Relaxed structures from a DFT study of the Σ51 (117)[1-10] symmetric tilt grain boundary in bcc Mo

They can include metastable forms and reference structures, such as a clean host or a free molecule. Learned potentials proposed many of the starting structures, and made any amorphous part.

One form of the boundary (Mo236), relaxed in r2SCAN:
236
Lattice="8.9117 0 0 -2.2279 15.9106 0 0 0 26.5237" pbc="T T T"
Mo 1.113 12.64 0.023
Mo 5.573 12.639 0.003
Mo 5.571 5.779 0.234
Mo 1.115 5.767 0.267
Mo -1.115 14.819 0.464
Mo 3.345 14.821 0.462
Mo -1.113 7.951 0.68
Mo 3.342 7.95 0.678
Mo 3.337 1.08 0.9
Mo 7.804 1.084 0.889
Mo 1.114 10.123 1.122
Mo 5.571 10.134 1.091
Mo 5.568 3.26 1.33
Mo 1.118 3.265 1.355
Mo -1.112 12.328 1.535
Mo 3.341 12.331 1.539
Mo 3.338 5.463 1.791
Mo 7.802 5.457 1.792
Mo 1.106 14.519 2.026
Mo 5.579 14.513 2.016
Mo 5.574 7.637 2.221
Mo 1.111 7.627 2.266
Mo 1.112 0.779 2.491
Mo 5.574 0.76 2.452
Mo -1.114 9.82 2.64
Mo 3.343 9.812 2.636
Mo 7.804 2.945 2.846
Mo 3.337 2.944 2.85
Mo 1.114 12.038 3.038
Mo 5.57 12.039 3.027
Mo 5.571 5.164 3.265
Mo 1.113 5.146 3.37
Mo -1.113 14.216 3.592
Mo 3.343 14.21 3.61
Mo 3.335 7.325 3.824
Mo 7.805 7.329 3.822
Mo 3.337 0.441 4.033
Mo 7.805 0.441 4.03
Mo 1.119 9.471 4.186
Mo 5.566 9.509 4.164
Mo 5.571 2.623 4.322
Mo 1.114 2.68 4.412
Mo 3.341 11.74 4.526
Mo -1.112 11.761 4.524
Mo 3.334 4.873 4.829
Mo 7.809 4.875 4.825
Mo 1.123 13.93 5.187
Mo 5.563 13.93 5.182
Mo 5.568 7.077 5.351
Mo 5.571 0.131 5.63
Mo 1.119 6.866 5.642
Mo 1.115 0.07 5.698
Mo -1.093 9.155 5.693
Mo 3.325 9.17 5.701
Mo 3.355 2.32 5.832
Mo 7.787 2.316 5.828
Mo 1.128 11.448 5.937
Mo 5.556 11.453 5.936
Mo 5.574 4.569 6.126
Mo 3.344 13.678 6.853
Mo 5.571 2.134 7.312
Mo 1.113 2.158 7.302
Mo -0.182 4.565 7.314
Mo 2.401 4.567 7.316
Mo 3.471 6.826 7.301
Mo 7.668 6.828 7.317
Mo 1.113 8.943 7.31
Mo 5.57 8.989 7.309
Mo -1.112 11.137 7.275
Mo 3.339 11.129 7.342
Mo 1.119 15.866 7.308
Mo 5.566 15.867 7.308
Mo -1.116 13.699 7.768
Mo 5.568 4.589 8.491
Mo 1.1 11.457 8.679
Mo 5.582 11.464 8.679
Mo 3.367 2.32 8.789
Mo 7.774 2.321 8.79
Mo 5.571 0.06 8.929
Mo -1.099 9.181 8.917
Mo 3.321 9.158 8.93
Mo 1.114 0.152 8.985
Mo 1.105 6.874 8.982
Mo 5.574 7.085 9.27
Mo 1.101 13.938 9.429
Mo 5.582 13.937 9.436
Mo 3.335 4.885 9.795
Mo 7.802 4.882 9.797
Mo -1.112 11.751 10.09
Mo 3.339 11.768 10.093
Mo 1.113 2.698 10.202
Mo 5.569 2.626 10.293
Mo 1.108 9.479 10.431
Mo 5.574 9.52 10.454
Mo 3.343 0.449 10.588
Mo 7.796 0.45 10.586
Mo 3.336 7.338 10.8
Mo 7.803 7.335 10.798
Mo -1.114 14.224 11.002
Mo 3.341 14.218 11.034
Mo 1.115 5.158 11.249
Mo 5.567 5.171 11.355
Mo 1.112 12.047 11.58
Mo 5.57 12.048 11.59
Mo 3.334 2.955 11.768
Mo 7.804 2.954 11.771
Mo -1.115 9.822 11.983
Mo 3.341 9.829 11.98
Mo 1.114 0.787 12.137
Mo 5.569 0.769 12.158
Mo 1.116 7.637 12.356
Mo 5.565 7.647 12.399
Mo 1.113 14.523 12.589
Mo 5.569 14.526 12.605
Mo 3.337 5.467 12.829
Mo 7.801 5.473 12.828
Mo -1.116 12.34 13.075
Mo 3.342 12.336 13.086
Mo 1.111 3.272 13.265
Mo 5.571 3.27 13.285
Mo 1.113 10.131 13.496
Mo 5.569 10.144 13.529
Mo 3.339 1.09 13.724
Mo 7.799 1.091 13.726
Mo -1.115 7.96 13.942
Mo 3.342 7.961 13.94
Mo -1.12 14.827 14.151
Mo 3.347 14.831 14.162
Mo 1.113 5.777 14.353
Mo 5.57 5.788 14.384
Mo 5.566 12.646 14.617
Mo 1.116 12.65 14.592
Mo 3.343 3.58 14.801
Mo 7.796 3.583 14.797
Mo 3.346 10.448 15.053
Mo -1.118 10.454 15.054
Mo 1.105 1.398 15.278
Mo 5.577 1.392 15.288
Mo 1.11 8.273 15.483
Mo 5.573 8.283 15.527
Mo 1.11 15.151 15.714
Mo 5.572 15.132 15.752
Mo 3.341 6.098 15.898
Mo 7.798 6.091 15.901
Mo -1.12 12.966 16.108
Mo 3.347 12.966 16.112
Mo 1.114 3.871 16.289
Mo 5.569 3.872 16.3
Mo 1.112 10.747 16.527
Mo 5.571 10.764 16.632
Mo 3.341 1.7 16.871
Mo 7.797 1.695 16.854
Mo -1.121 8.581 17.083
Mo 3.349 8.585 17.086
Mo -1.121 15.47 17.292
Mo 3.347 15.47 17.295
Mo 1.118 6.401 17.426
Mo 5.565 6.439 17.448
Mo 1.112 13.287 17.584
Mo 5.569 13.231 17.674
Mo 7.796 4.149 17.785
Mo 3.343 4.17 17.788
Mo -1.125 11.036 18.087
Mo 3.35 11.037 18.09
Mo 1.121 1.981 18.444
Mo 5.561 1.981 18.449
Mo 1.116 8.834 18.613
Mo 5.565 9.045 18.903
Mo 1.113 15.78 18.891
Mo 3.359 6.74 18.963
Mo 7.777 6.755 18.955
Mo 5.569 15.841 18.96
Mo -1.103 13.594 19.09
Mo 3.329 13.591 19.094
Mo 1.128 4.457 19.198
Mo 5.556 4.462 19.199
Mo 1.11 11.342 19.388
Mo 3.34 2.232 20.115
Mo 7.796 4.774 20.537
Mo 1.118 0.044 20.569
Mo 5.565 0.045 20.57
Mo 3.345 4.781 20.604
Mo 1.114 6.922 20.571
Mo 5.571 6.967 20.571
Mo -0.984 9.082 20.579
Mo 3.213 9.085 20.563
Mo 4.283 11.344 20.578
Mo 6.866 11.345 20.575
Mo 1.112 13.776 20.573
Mo 5.57 13.752 20.564
Mo 7.799 2.212 21.03
Mo 1.116 11.321 21.753
Mo 1.102 4.447 21.941
Mo 5.584 4.454 21.94
Mo -1.09 13.59 22.051
Mo 3.317 13.59 22.051
Mo 7.783 6.73 22.179
Mo 3.363 6.753 22.192
Mo 5.579 9.036 22.244
Mo 5.57 15.759 22.247
Mo 1.113 15.851 22.19
Mo 1.11 8.826 22.532
Mo 1.102 1.973 22.698
Mo 5.582 1.972 22.691
Mo -1.118 11.029 23.059
Mo 3.348 11.025 23.057
Mo 3.345 4.143 23.355
Mo 7.796 4.16 23.352
Mo 5.57 13.212 23.464
Mo 1.115 13.285 23.555
Mo 1.11 6.391 23.716
Mo 5.576 6.432 23.693
Mo -1.113 15.461 23.848
Mo 3.34 15.462 23.85
Mo -1.119 8.576 24.059
Mo 3.348 8.572 24.062
Mo 3.343 1.693 24.296
Mo 7.798 1.686 24.264
Mo 5.568 10.753 24.511
Mo 1.117 10.74 24.617
Mo 5.572 3.864 24.842
Mo 1.114 3.863 24.852
Mo -1.12 12.957 25.033
Mo 3.35 12.956 25.03
Mo 3.343 6.082 25.241
Mo 7.798 6.088 25.245
Mo 1.115 15.142 25.42
Mo 5.57 15.124 25.399
Mo 5.567 8.274 25.618
Mo 1.118 8.263 25.661
Mo 1.114 1.385 25.867
Mo 5.571 1.388 25.851
Mo -1.117 10.438 26.09
Mo 3.347 10.444 26.09
Mo 3.341 3.575 26.348
Mo 7.8 3.571 26.337

One form of the boundary (Mo122), relaxed in r2SCAN:
122
Lattice="4.4559 0 0 -2.2279 15.9106 0 0 0 27.493" pbc="T T T"
Mo 3.342 0 0.049
Mo 1.114 9.045 0.27
Mo 1.114 2.223 0.401
Mo -1.114 11.205 0.817
Mo 3.342 4.388 0.888
Mo 1.114 13.373 1.222
Mo 1.114 6.561 1.351
Mo -1.114 15.589 1.577
Mo -1.114 8.737 1.826
Mo 3.342 1.908 1.926
Mo 1.114 4.095 2.418
Mo 1.114 10.907 2.355
Mo -1.114 13.053 2.8
Mo 3.342 6.247 2.923
Mo 1.114 15.265 3.091
Mo 1.114 8.452 3.323
Mo 1.114 1.622 3.398
Mo 3.342 3.786 4.02
Mo -1.114 10.606 3.975
Mo 1.114 12.739 4.392
Mo 1.114 5.907 4.458
Mo -1.114 14.926 4.607
Mo -1.114 8.132 4.824
Mo 3.342 1.318 4.86
Mo 1.114 10.347 5.534
Mo 1.114 3.519 5.586
Mo 3.342 5.585 6.146
Mo -1.114 12.47 6.134
Mo 1.114 14.693 6.143
Mo 1.114 1.015 6.232
Mo 1.114 7.815 6.216
Mo 3.342 1.015 7.613
Mo 3.342 7.815 7.629
Mo 1.114 5.585 7.699
Mo 1.114 12.47 7.711
Mo -1.114 14.693 7.702
Mo 3.342 3.519 8.259
Mo -1.114 10.347 8.311
Mo 1.114 1.318 8.985
Mo 1.114 8.132 9.021
Mo 1.114 14.926 9.238
Mo 3.342 5.907 9.387
Mo -1.114 12.739 9.453
Mo 1.114 3.786 9.825
Mo 1.114 10.606 9.87
Mo 3.342 1.622 10.447
Mo -1.114 8.452 10.522
Mo -1.114 15.265 10.754
Mo 1.114 6.247 10.922
Mo 1.114 13.053 11.045
Mo 3.342 4.095 11.427
Mo -1.114 10.907 11.49
Mo 1.114 1.908 11.919
Mo 1.114 8.737 12.019
Mo 1.114 15.589 12.267
Mo 3.342 6.561 12.494
Mo -1.114 13.373 12.623
Mo 1.114 4.388 12.957
Mo 1.114 11.205 13.028
Mo 3.342 2.223 13.444
Mo -1.114 9.045 13.575
Mo 1.114 0 13.796
Mo 1.114 6.865 14.017
Mo 1.114 13.688 14.148
Mo 3.342 4.706 14.563
Mo -1.114 11.523 14.635
Mo 1.114 2.538 14.969
Mo 1.114 9.35 15.098
Mo 3.342 0.322 15.324
Mo 3.342 7.174 15.572
Mo -1.114 14.002 15.673
Mo 1.114 5.004 16.101
Mo 1.114 11.816 16.165
Mo 3.342 2.858 16.547
Mo -1.114 9.664 16.669
Mo 1.114 0.646 16.838
Mo 1.114 7.459 17.069
Mo 1.114 14.289 17.144
Mo 3.342 5.305 17.721
Mo -1.114 12.124 17.767
Mo 1.114 3.172 18.138
Mo 1.114 10.004 18.204
Mo 3.342 0.984 18.353
Mo 3.342 7.779 18.57
Mo -1.114 14.593 18.606
Mo 1.114 5.563 19.28
Mo 1.114 12.391 19.332
Mo 1.114 1.217 19.89
Mo 3.342 3.44 19.88
Mo -1.114 10.326 19.893
Mo 1.114 8.096 19.962
Mo 1.114 14.896 19.979
Mo 3.342 1.217 21.448
Mo -1.114 8.096 21.376
Mo 1.114 10.326 21.445
Mo -1.114 14.896 21.359
Mo 1.114 3.44 21.458
Mo -1.114 12.391 22.006
Mo 3.342 5.563 22.058
Mo 1.114 14.593 22.732
Mo 1.114 7.779 22.767
Mo 1.114 0.984 22.985
Mo -1.114 10.004 23.134
Mo 3.342 3.172 23.2
Mo 1.114 5.305 23.617
Mo 1.114 12.124 23.571
Mo -1.114 14.289 24.194
Mo 3.342 7.459 24.269
Mo 3.342 0.646 24.5
Mo 1.114 9.664 24.669
Mo 1.114 2.858 24.791
Mo 3.342 5.004 25.237
Mo -1.114 11.816 25.173
Mo 1.114 14.002 25.665
Mo 1.114 7.174 25.766
Mo 1.114 0.322 26.014
Mo -1.114 9.35 26.24
Mo 3.342 2.538 26.369
Mo 1.114 11.523 26.703
Mo 1.114 4.706 26.775
Mo -1.114 13.688 27.19
Mo 3.342 6.865 27.321

One form of the boundary (Mo118), relaxed in r2SCAN:
118
Lattice="4.4559 0 0 -2.2279 15.9106 0 0 0 26.6137" pbc="T T T"
Mo 1.114 15.605 0.005
Mo 1.114 8.766 0.155
Mo 1.114 1.858 0.536
Mo -1.114 10.961 0.649
Mo 3.342 4.003 0.973
Mo 1.114 13.117 1.106
Mo 1.114 6.198 1.299
Mo -1.114 15.313 1.511
Mo -1.114 8.479 1.619
Mo 3.342 1.553 2.146
Mo 1.114 10.651 2.242
Mo 1.114 3.679 2.582
Mo -1.114 12.776 2.661
Mo 3.342 5.861 2.807
Mo 1.114 15.002 3.013
Mo 1.114 8.173 3.071
Mo 1.114 1.299 3.723
Mo -1.114 10.381 3.81
Mo 3.342 3.409 4.326
Mo 1.114 5.626 4.342
Mo 1.114 12.46 4.338
Mo 3.342 7.858 4.435
Mo -1.114 14.685 4.416
Mo 1.114 7.858 5.808
Mo 1.114 14.685 5.827
Mo 1.114 3.409 5.918
Mo 3.342 5.626 5.901
Mo -1.114 12.46 5.905
Mo 1.114 10.381 6.434
Mo 3.342 1.299 6.52
Mo -1.114 8.173 7.173
Mo -1.114 15.002 7.231
Mo 1.114 5.861 7.436
Mo 1.114 12.776 7.582
Mo 3.342 3.679 7.661
Mo -1.114 10.651 8.001
Mo 1.114 1.553 8.097
Mo 1.114 8.479 8.625
Mo 1.114 15.313 8.732
Mo 3.342 6.198 8.945
Mo -1.114 13.117 9.138
Mo 1.114 4.003 9.27
Mo 1.114 10.961 9.594
Mo 3.342 1.858 9.707
Mo -1.114 8.766 10.088
Mo -1.114 15.605 10.238
Mo 1.114 6.52 10.451
Mo 1.114 13.433 10.706
Mo 3.342 4.323 10.843
Mo -1.114 11.264 11.134
Mo 1.114 2.163 11.267
Mo 1.114 9.078 11.591
Mo 3.342 0 11.775
Mo 3.342 6.833 11.96
Mo -1.114 13.747 12.283
Mo 1.114 4.646 12.416
Mo 1.114 11.588 12.707
Mo 3.342 2.478 12.844
Mo -1.114 9.39 13.1
Mo 1.114 0.306 13.312
Mo 1.114 7.145 13.462
Mo 1.114 14.052 13.843
Mo 3.342 4.95 13.956
Mo -1.114 11.908 14.28
Mo 1.114 2.794 14.413
Mo 1.114 9.712 14.605
Mo 3.342 0.597 14.818
Mo 3.342 7.432 14.926
Mo 1.114 5.259 15.549
Mo -1.114 14.358 15.453
Mo 1.114 12.232 15.889
Mo 3.342 3.135 15.968
Mo -1.114 10.05 16.114
Mo 1.114 0.908 16.32
Mo 1.114 7.738 16.377
Mo 1.114 14.611 17.03
Mo 3.342 5.53 17.117
Mo 1.114 3.451 17.645
Mo 1.114 10.284 17.649
Mo -1.114 12.501 17.632
Mo 3.342 1.225 17.723
Mo -1.114 8.053 17.742
Mo 1.114 1.225 19.134
Mo 1.114 8.053 19.115
Mo 3.342 3.451 19.212
Mo -1.114 10.284 19.208
Mo 1.114 12.501 19.225
Mo 1.114 5.53 19.74
Mo -1.114 14.611 19.827
Mo 3.342 0.908 20.537
Mo 3.342 7.738 20.48
Mo 1.114 10.05 20.743
Mo 1.114 3.135 20.889
Mo -1.114 12.232 20.968
Mo 3.342 5.259 21.308
Mo 1.114 14.358 21.404
Mo 1.114 7.432 21.931
Mo 1.114 0.597 22.039
Mo -1.114 9.712 22.252
Mo 3.342 2.794 22.444
Mo 1.114 11.908 22.577
Mo 1.114 4.95 22.901
Mo -1.114 14.052 23.014
Mo 3.342 7.145 23.395
Mo 3.342 0.306 23.545
Mo 1.114 9.39 23.757
Mo 1.114 2.478 24.013
Mo -1.114 11.588 24.15
Mo 3.342 4.646 24.441
Mo 1.114 13.747 24.574
Mo 1.114 6.833 24.897
Mo 1.114 0 25.082
Mo -1.114 9.078 25.266
Mo 3.342 2.163 25.59
Mo 1.114 11.264 25.723
Mo 1.114 4.323 26.014
Mo -1.114 13.433 26.151
Mo 3.342 6.52 26.406

One form of the boundary (Mo120), relaxed in r2SCAN:
120
Lattice="4.4559 0 0 -2.2279 15.9106 0 0 0 27.0431" pbc="T T T"
Mo 1.114 8.94 0.222
Mo 1.114 2.077 0.451
Mo -1.114 11.113 0.72
Mo 3.342 4.24 0.92
Mo 1.114 13.289 1.126
Mo 1.114 6.422 1.34
Mo -1.114 15.486 1.516
Mo -1.114 8.639 1.74
Mo 3.342 1.783 1.941
Mo 1.114 10.823 2.274
Mo 1.114 3.935 2.482
Mo -1.114 12.977 2.729
Mo 3.342 6.097 2.877
Mo 1.114 15.15 3.01
Mo 1.114 8.349 3.219
Mo 1.114 1.476 3.52
Mo -1.114 10.527 3.886
Mo 3.342 3.648 4.126
Mo 1.114 12.648 4.29
Mo 1.114 5.752 4.421
Mo -1.114 14.873 4.536
Mo -1.114 8.045 4.668
Mo 3.342 1.161 4.807
Mo 1.114 10.276 5.493
Mo 1.114 3.33 5.993
Mo 3.342 5.567 6.009
Mo 1.114 7.73 6.04
Mo -1.114 12.433 6.015
Mo 1.114 14.619 5.995
Mo 3.342 1.095 7.21
Mo -1.114 7.985 7.42
Mo -1.114 14.801 7.478
Mo 1.114 5.69 7.597
Mo 1.114 12.541 7.608
Mo 3.342 3.582 7.874
Mo -1.114 10.48 8.155
Mo 1.114 1.408 8.485
Mo 1.114 8.286 8.811
Mo 1.114 15.063 8.985
Mo 3.342 6.028 9.154
Mo -1.114 12.882 9.26
Mo 1.114 3.868 9.51
Mo 1.114 10.746 9.709
Mo 3.342 1.714 10.064
Mo -1.114 8.586 10.307
Mo -1.114 15.403 10.481
Mo 1.114 6.357 10.683
Mo 1.114 13.207 10.846
Mo 3.342 4.175 11.101
Mo -1.114 11.05 11.308
Mo 1.114 2 11.541
Mo 1.114 8.865 11.8
Mo 1.114 15.714 11.997
Mo 3.342 6.666 12.221
Mo -1.114 13.514 12.398
Mo 1.114 4.482 12.658
Mo 1.114 11.35 12.85
Mo 3.342 2.321 13.124
Mo -1.114 9.175 13.333
Mo 1.114 0.116 13.515
Mo 1.114 6.971 13.743
Mo 1.114 13.834 13.972
Mo 3.342 4.798 14.242
Mo -1.114 11.67 14.442
Mo 1.114 2.622 14.648
Mo 1.114 9.488 14.862
Mo 3.342 0.425 15.038
Mo 3.342 7.272 15.262
Mo -1.114 14.127 15.462
Mo 1.114 5.088 15.796
Mo 1.114 11.976 16.004
Mo 3.342 2.934 16.25
Mo -1.114 9.813 16.398
Mo 1.114 0.76 16.531
Mo 1.114 7.562 16.741
Mo 1.114 14.434 17.041
Mo 3.342 5.383 17.408
Mo -1.114 12.263 17.648
Mo 1.114 3.263 17.811
Mo 1.114 10.159 17.942
Mo 3.342 1.037 18.057
Mo 3.342 7.865 18.19
Mo -1.114 14.75 18.329
Mo 1.114 5.635 19.014
Mo 1.114 1.291 19.517
Mo 3.342 3.478 19.537
Mo -1.114 10.344 19.531
Mo 1.114 12.58 19.515
Mo 1.114 8.181 19.562
Mo -1.114 14.816 20.732
Mo 3.342 7.926 20.942
Mo 3.342 1.11 21
Mo 1.114 3.37 21.129
Mo 1.114 10.22 21.118
Mo -1.114 12.329 21.396
Mo 3.342 5.431 21.677
Mo 1.114 14.503 22.006
Mo 1.114 7.624 22.332
Mo 1.114 0.848 22.506
Mo -1.114 9.882 22.676
Mo 3.342 3.029 22.781
Mo 1.114 12.043 23.031
Mo 1.114 5.164 23.23
Mo -1.114 14.197 23.585
Mo 3.342 7.324 23.829
Mo 3.342 0.508 24.002
Mo 1.114 9.554 24.204
Mo 1.114 2.703 24.368
Mo -1.114 11.736 24.622
Mo 3.342 4.861 24.83
Mo 1.114 13.911 25.063
Mo 1.114 7.046 25.322
Mo 1.114 0.197 25.519
Mo -1.114 9.245 25.743
Mo 3.342 2.397 25.919
Mo 1.114 11.429 26.179
Mo 1.114 4.56 26.372
Mo -1.114 13.589 26.646
Mo 3.342 6.736 26.855
Mo 1.114 15.795 27.037

One form of the boundary (Mo120), relaxed in r2SCAN:
120
Lattice="4.4559 0 0 -2.2279 15.9106 0 0 0 26.7183" pbc="T T T"
Mo 1.622 6.928 0.225
Mo 1.594 0.066 0.43
Mo -0.608 9.114 0.644
Mo 3.83 2.251 0.924
Mo 1.618 11.297 1.034
Mo 1.609 4.433 1.382
Mo -0.624 13.477 1.481
Mo -0.612 6.613 1.785
Mo 1.592 15.669 1.957
Mo 1.63 8.798 2.192
Mo 1.603 1.942 2.465
Mo -0.599 10.985 2.577
Mo 3.822 4.118 2.932
Mo 1.596 13.163 3.016
Mo 1.608 6.303 3.32
Mo -0.644 15.367 3.469
Mo -0.561 8.481 3.74
Mo 3.841 1.643 4.022
Mo 1.668 10.67 4.114
Mo 1.547 3.817 4.481
Mo -0.669 12.844 4.543
Mo -0.686 6.018 4.887
Mo 1.523 15.051 4.964
Mo 1.754 8.188 5.28
Mo 1.749 1.392 5.553
Mo -0.408 10.406 5.635
Mo 3.651 3.548 6.109
Mo 1.45 12.56 6.136
Mo 1.332 5.686 6.366
Mo -0.873 14.692 6.402
Mo -0.158 8.015 6.988
Mo -0.122 1.014 7.073
Mo 2.132 10.02 7.108
Mo 3.235 5.543 7.896
Mo 1.047 14.515 7.877
Mo 0.934 3.497 8.031
Mo -1.24 12.506 7.984
Mo 0.269 10.212 8.625
Mo 2.551 1.262 8.667
Mo 2.611 8.091 8.906
Mo -1.431 14.931 9.29
Mo 0.739 5.917 9.374
Mo 2.93 3.695 9.748
Mo 0.715 12.706 9.687
Mo 2.735 10.551 10.104
Mo 0.572 1.531 10.182
Mo 0.525 8.351 10.495
Mo 0.672 15.232 10.761
Mo 2.854 6.179 10.905
Mo -1.576 13.023 11.212
Mo 0.64 3.994 11.288
Mo 0.589 10.846 11.654
Mo 2.848 1.816 11.753
Mo 2.813 8.66 12.043
Mo -1.589 15.539 12.271
Mo 0.611 6.484 12.453
Mo 0.631 13.344 12.742
Mo 2.848 4.303 12.846
Mo 2.837 11.165 13.187
Mo 0.624 2.118 13.291
Mo 0.606 8.982 13.584
Mo 0.634 15.845 13.789
Mo 2.835 6.797 14.003
Mo -1.602 13.66 14.283
Mo 0.61 4.614 14.393
Mo 0.619 11.478 14.741
Mo 2.851 2.433 14.84
Mo 2.84 9.298 15.144
Mo 0.636 0.242 15.317
Mo 0.597 7.113 15.551
Mo 0.625 13.969 15.824
Mo 2.827 4.926 15.937
Mo -1.594 11.793 16.291
Mo 0.632 2.748 16.375
Mo 0.62 9.607 16.679
Mo 2.872 0.543 16.828
Mo 2.789 7.43 17.099
Mo -1.613 14.268 17.381
Mo 0.56 5.24 17.473
Mo 0.681 12.094 17.84
Mo 2.897 3.067 17.902
Mo 2.914 9.893 18.246
Mo 0.705 0.86 18.323
Mo 0.474 7.723 18.639
Mo 0.479 14.518 18.913
Mo 2.636 5.505 18.994
Mo 0.778 3.351 19.496
Mo -1.423 12.363 19.468
Mo 0.895 10.224 19.725
Mo 3.101 1.218 19.761
Mo 2.386 7.896 20.347
Mo 2.35 14.896 20.432
Mo 0.096 5.891 20.467
Mo 1.181 1.396 21.236
Mo 3.468 3.405 21.343
Mo -1.007 10.368 21.255
Mo 1.294 12.414 21.39
Mo 1.959 5.699 21.984
Mo -0.323 14.649 22.026
Mo -0.383 7.82 22.265
Mo 3.659 0.98 22.649
Mo 1.489 9.993 22.733
Mo 1.513 3.205 23.046
Mo -0.702 12.216 23.107
Mo -0.507 5.36 23.463
Mo 1.656 14.38 23.542
Mo 1.703 7.559 23.854
Mo 1.556 0.679 24.12
Mo -0.626 9.732 24.265
Mo 3.804 2.888 24.571
Mo 1.588 11.917 24.647
Mo 1.638 5.065 25.014
Mo -0.62 14.094 25.112
Mo -0.585 7.25 25.402
Mo 3.817 0.371 25.631
Mo 1.617 9.427 25.812
Mo 1.597 2.566 26.101
Mo -0.621 11.608 26.205
Mo -0.609 4.745 26.546
Mo 1.604 13.793 26.651
